Relaxed structures from a DFT study of one impact of a neutral 50 eV Ar atom on bare Cu(111); incident along the normal, aimed at a point 0.1 Å from the highest Cu atom, on a line that passes 0.10 Å from Cu at the top and 1.36 Å from Cu 2.1 Å below the top

They can include metastable forms, forms that only their symmetry keeps from distorting, and reference structures, such as a clean host or a free molecule. Many lattices were held, and may come from another functional. Learned potentials proposed many of the starting structures, and made any amorphous part.

A slab after an impact (155 Cu atoms), relaxed in r2SCAN with the first 31 atoms held:
155
Lattice="13.0813 5.035 0 -10.9011 8.8113 0 0 0 22.2" pbc="T T F"
Cu 0.727 1.259 2
Cu -1.453 2.518 2
Cu 2.907 2.518 2
Cu -3.634 3.776 2
Cu 0.727 3.776 2
Cu 5.087 3.776 2
Cu 9.448 3.776 2
Cu -5.814 5.035 2
Cu -1.454 5.035 2
Cu 2.907 5.035 2
Cu 7.267 5.035 2
Cu 11.628 5.035 2
Cu -3.634 6.294 2
Cu 0.727 6.294 2
Cu 5.087 6.294 2
Cu 9.448 6.294 2
Cu -5.814 7.552 2
Cu -1.454 7.552 2
Cu 2.907 7.552 2
Cu 7.267 7.553 2
Cu -7.994 8.811 2
Cu -3.634 8.811 2
Cu 0.727 8.811 2
Cu 5.087 8.811 2
Cu -5.814 10.07 2
Cu -1.453 10.07 2
Cu 2.907 10.07 2
Cu -3.634 11.329 2
Cu 0.727 11.329 2
Cu 5.087 11.329 2
Cu 2.907 12.587 2
Cu -0.726 1.253 4.086
Cu -2.904 2.516 4.083
Cu 1.452 2.513 4.083
Cu 5.822 2.518 4.08
Cu -0.721 3.782 4.081
Cu 3.636 3.772 4.079
Cu 7.992 3.781 4.081
Cu -2.905 5.029 4.081
Cu 1.461 5.035 4.08
Cu 5.809 5.031 4.08
Cu 10.18 5.031 4.089
Cu -5.084 6.297 4.081
Cu -0.733 6.297 4.081
Cu 3.635 6.3 4.08
Cu 7.998 6.294 4.078
Cu -7.268 7.544 4.085
Cu 1.452 7.546 4.083
Cu 5.821 7.548 4.081
Cu -2.908 7.553 4.08
Cu -9.451 8.808 4.088
Cu -5.095 8.811 4.081
Cu -0.722 8.818 4.085
Cu 3.632 8.811 4.083
Cu 7.99 8.816 4.081
Cu -7.268 10.068 4.081
Cu -2.906 10.063 4.081
Cu 1.458 10.068 4.092
Cu 5.809 10.063 4.083
Cu -0.734 11.328 4.088
Cu 3.629 11.329 4.094
Cu 1.452 12.574 4.102
Cu 2.178 1.253 6.161
Cu -0.001 2.516 6.16
Cu 4.356 2.514 6.155
Cu -2.184 3.776 6.157
Cu 2.184 3.781 6.155
Cu 6.543 3.769 6.155
Cu -4.363 5.032 6.156
Cu 0.001 5.032 6.155
Cu 4.369 5.033 6.155
Cu 8.715 5.03 6.159
Cu -6.549 6.294 6.16
Cu -2.176 6.3 6.157
Cu 2.182 6.295 6.157
Cu 6.54 6.297 6.155
Cu 10.905 6.282 6.168
Cu -8.73 7.543 6.174
Cu -4.36 7.545 6.157
Cu 4.358 7.546 6.158
Cu 8.727 7.547 6.157
Cu 0.005 7.554 6.159
Cu -6.544 8.808 6.158
Cu -2.186 8.812 6.158
Cu 2.183 8.817 6.169
Cu 6.54 8.809 6.157
Cu -4.362 10.066 6.155
Cu 0.001 10.066 6.171
Cu 4.359 10.064 6.17
Cu -2.176 11.33 6.159
Cu 2.173 11.325 6.207
Cu 0.001 12.582 6.186
Cu 2.18 13.842 6.183
Cu -1.447 2.509 8.241
Cu 2.915 2.519 8.232
Cu -3.63 3.778 8.231
Cu 0.729 3.781 8.23
Cu 5.09 3.775 8.229
Cu 9.45 3.768 8.246
Cu -5.813 5.028 8.232
Cu -1.45 5.036 8.23
Cu 2.906 5.032 8.231
Cu 7.276 5.032 8.231
Cu -3.641 6.295 8.23
Cu 0.731 6.305 8.23
Cu 5.09 6.289 8.231
Cu 9.448 6.294 8.235
Cu -5.823 7.542 8.233
Cu -1.452 7.549 8.232
Cu 7.263 7.546 8.231
Cu 2.918 7.553 8.241
Cu -8.003 8.811 8.244
Cu -3.631 8.811 8.231
Cu 0.731 8.818 8.246
Cu 5.083 8.813 8.24
Cu -5.812 10.059 8.23
Cu -1.452 10.071 8.24
Cu -3.64 11.324 8.231
Cu 5.072 11.326 8.248
Cu 0.732 1.263 8.251
Cu 11.637 5.033 8.271
Cu 2.903 10.063 8.284
Cu 0.726 11.331 8.296
Cu 2.906 12.589 8.296
Cu -2.9 2.513 10.31
Cu 1.457 2.52 10.312
Cu 5.822 2.517 10.307
Cu -0.718 3.78 10.306
Cu 3.64 3.772 10.309
Cu 7.993 3.771 10.31
Cu -2.903 5.027 10.304
Cu 1.464 5.036 10.309
Cu 5.811 5.03 10.306
Cu 10.178 5.031 10.326
Cu -5.085 6.29 10.311
Cu -0.727 6.294 10.312
Cu 3.638 6.297 10.311
Cu 7.997 6.284 10.311
Cu -7.262 7.542 10.316
Cu -2.907 7.548 10.308
Cu 1.453 7.546 10.315
Cu 5.823 7.547 10.31
Cu -5.093 8.808 10.308
Cu -0.724 8.814 10.315
Cu 7.994 8.809 10.307
Cu -7.261 10.07 10.311
Cu -2.908 10.058 10.311
Cu 5.81 10.061 10.314
Cu -0.711 1.243 10.359
Cu -9.431 8.818 10.373
Cu 3.637 8.807 10.36
Cu 1.459 10.061 10.382
Cu -0.74 11.323 10.372
Cu 3.633 11.331 10.381
Cu 1.453 12.576 10.392
